Relaxed structures: Fm-3m KCl(100) on Pm-3m BaZrO3(110)

4 cells of KCl(100) on 3 of BaZrO3(110), with [001] along [1-10]; the film is strained by +0.8% and −4.9% in the plane and +0.7% along its normal. The learned potential PET-MAD placed the film on the substrate, for up to three pairs of terminations. DFT then relaxed up to 6 Å on each side of the interface, with the rest of the substrate held and the rest of the film rigid, and the same atoms of each slab alone.

The interface (21 Ba, 24 Cl, 24 K, 63 O and 21 Zr atoms), relaxed in r2SCAN+rVV10:
153
Lattice="0 5.9322 0 -12.5841 0 0 0 0 51.2" pbc="T T F"
O -10.484 4.788 6.657
O -6.289 4.788 6.657
O -2.095 4.788 6.657
O -12.581 2.798 7.599
O -8.386 2.798 7.599
O -4.192 2.798 7.599
Ba -12.582 0.053 7.651
Ba -8.388 0.053 7.651
Ba -4.193 0.053 7.651
Zr -10.486 3.191 7.723
Zr -6.291 3.191 7.723
Zr -2.096 3.191 7.723
O -10.486 1.334 9.045
O -6.291 1.334 9.045
O -2.096 1.334 9.045
O -10.488 4.259 9.371
O -6.294 4.259 9.371
O -2.099 4.259 9.371
Zr -10.487 0.036 10.655
Zr -6.292 0.036 10.655
Zr -2.097 0.036 10.655
Ba -8.389 2.973 10.701
Ba -4.194 2.973 10.701
Ba 0.001 2.973 10.701
O -8.389 5.914 10.653
O -4.194 5.914 10.653
O 0.001 5.914 10.653
O -10.487 1.483 12.153
O -6.292 1.483 12.153
O -2.097 1.483 12.153
O -10.487 4.449 12.153
O -6.292 4.449 12.153
O -2.097 4.449 12.153
Ba -8.389 0 13.636
Ba -4.195 0 13.636
Ba 0 0 13.636
Zr -10.487 2.966 13.636
O -8.389 2.966 13.636
Zr -6.292 2.966 13.636
O -4.195 2.966 13.636
Zr -2.097 2.966 13.636
O 0 2.966 13.636
O -10.487 1.483 15.119
O -6.292 1.483 15.119
O -2.097 1.483 15.119
O -10.487 4.449 15.119
O -6.292 4.449 15.119
O -2.097 4.449 15.119
Zr -10.487 0 16.602
O -8.389 0 16.602
Zr -6.292 0 16.602
O -4.195 0 16.602
Zr -2.097 0 16.602
O 0 0 16.602
Ba -8.389 2.966 16.602
Ba -4.195 2.966 16.602
Ba 0 2.966 16.602
O -10.487 1.483 18.085
O -6.292 1.483 18.085
O -2.097 1.483 18.085
O -10.487 4.449 18.085
O -6.292 4.449 18.085
O -2.097 4.449 18.085
Ba -8.389 0 19.568
Ba -4.195 0 19.568
Ba 0 0 19.568
Zr -10.487 2.966 19.568
O -8.389 2.966 19.568
Zr -6.292 2.966 19.568
O -4.195 2.966 19.568
Zr -2.097 2.966 19.568
O 0 2.966 19.568
O -10.487 1.483 21.051
O -6.292 1.483 21.051
O -2.097 1.483 21.051
O -10.487 4.449 21.051
O -6.292 4.449 21.051
O -2.097 4.449 21.051
Ba -8.391 2.997 22.431
Zr -10.521 0.027 22.531
Zr -6.258 0.027 22.53
O -0.013 0.001 22.483
Ba -4.133 2.957 22.496
Ba -0.06 2.956 22.495
O -4.182 5.932 22.485
Zr -2.097 0.002 22.599
O -8.39 5.931 22.576
O -10.559 4.253 23.794
O -6.225 4.254 23.791
O -2.093 4.219 23.857
O -10.564 1.227 24.216
O -6.217 1.225 24.219
O -2.097 1.313 24.207
O -8.391 2.775 25.18
Ba -8.39 0.031 25.42
Zr -10.453 3.105 25.357
Zr -6.327 3.105 25.353
O -4.226 2.823 25.641
Zr -2.098 3.108 25.556
Ba -12.543 0.017 25.746
O -12.554 2.816 25.655
Ba -4.239 0.019 25.755
O -2.099 4.785 26.545
O -10.284 4.53 26.649
O -6.5 4.523 26.652
Cl -2.115 2.03 28.114
Cl -8.414 1.943 28.425
K -11.586 2.899 28.674
K -5.244 2.907 28.689
K -8.415 4.933 28.709
K -2.109 5.09 29.062
Cl -11.803 5.868 29.064
Cl -4.999 5.875 29.067
K -8.423 2.325 31.798
Cl -11.585 2.58 31.905
Cl -5.26 2.582 31.909
Cl -8.417 5.294 31.919
K -2.13 2.373 31.953
K -11.542 5.536 32.029
K -5.292 5.538 32.028
Cl -2.125 5.347 32.087
K -11.568 2.459 35.097
Cl -8.422 2.459 35.097
K -5.276 2.459 35.097
Cl -2.13 2.459 35.097
Cl -11.568 5.425 35.097
K -8.422 5.425 35.097
Cl -5.276 5.425 35.097
K -2.13 5.425 35.097
Cl -11.568 2.459 38.239
K -8.422 2.459 38.239
Cl -5.276 2.459 38.239
K -2.13 2.459 38.239
K -11.568 5.425 38.239
Cl -8.422 5.425 38.239
K -5.276 5.425 38.239
Cl -2.13 5.425 38.239
K -11.556 2.465 41.376
Cl -8.418 2.467 41.377
K -5.264 2.465 41.376
Cl -2.125 2.467 41.377
Cl -11.563 5.433 41.377
K -8.41 5.431 41.376
Cl -5.271 5.433 41.377
K -2.118 5.431 41.376
Cl -11.565 2.465 44.513
K -8.418 2.464 44.486
Cl -5.273 2.465 44.513
K -2.126 2.464 44.486
K -11.564 5.43 44.486
Cl -8.419 5.431 44.513
K -5.272 5.43 44.486
Cl -2.127 5.431 44.513

The strained slab of Fm-3m KCl(100) alone (24 Cl and 24 K atoms), relaxed in r2SCAN+rVV10:
48
Lattice="0 5.9322 0 -12.5841 0 0 0 0 28.8" pbc="T T F"
K -11.567 2.463 6.584
Cl -8.421 2.46 6.556
K -5.276 2.465 6.578
Cl -2.134 2.466 6.556
Cl -11.572 5.429 6.564
K -8.428 5.423 6.594
Cl -5.281 5.429 6.564
K -2.134 5.433 6.591
Cl -11.572 2.454 9.693
K -8.421 2.457 9.687
Cl -5.281 2.462 9.693
K -2.133 2.458 9.688
K -11.577 5.42 9.694
Cl -8.431 5.423 9.696
K -5.282 5.428 9.693
Cl -2.14 5.425 9.697
K -11.578 2.452 12.829
Cl -8.432 2.452 12.829
K -5.286 2.452 12.829
Cl -2.14 2.452 12.829
Cl -11.578 5.418 12.829
K -8.432 5.418 12.829
Cl -5.286 5.418 12.829
K -2.14 5.418 12.829
Cl -11.578 2.452 15.971
K -8.432 2.452 15.971
Cl -5.286 2.452 15.971
K -2.14 2.452 15.971
K -11.578 5.418 15.971
Cl -8.432 5.418 15.971
K -5.286 5.418 15.971
Cl -2.14 5.418 15.971
K -11.566 2.458 19.108
Cl -8.427 2.46 19.109
K -5.274 2.458 19.108
Cl -2.135 2.46 19.109
Cl -11.573 5.426 19.109
K -8.42 5.425 19.108
Cl -5.281 5.426 19.109
K -2.128 5.425 19.108
Cl -11.574 2.458 22.244
K -8.427 2.457 22.218
Cl -5.282 2.458 22.244
K -2.135 2.457 22.218
K -11.573 5.423 22.218
Cl -8.428 5.424 22.244
K -5.281 5.423 22.218
Cl -2.136 5.424 22.244
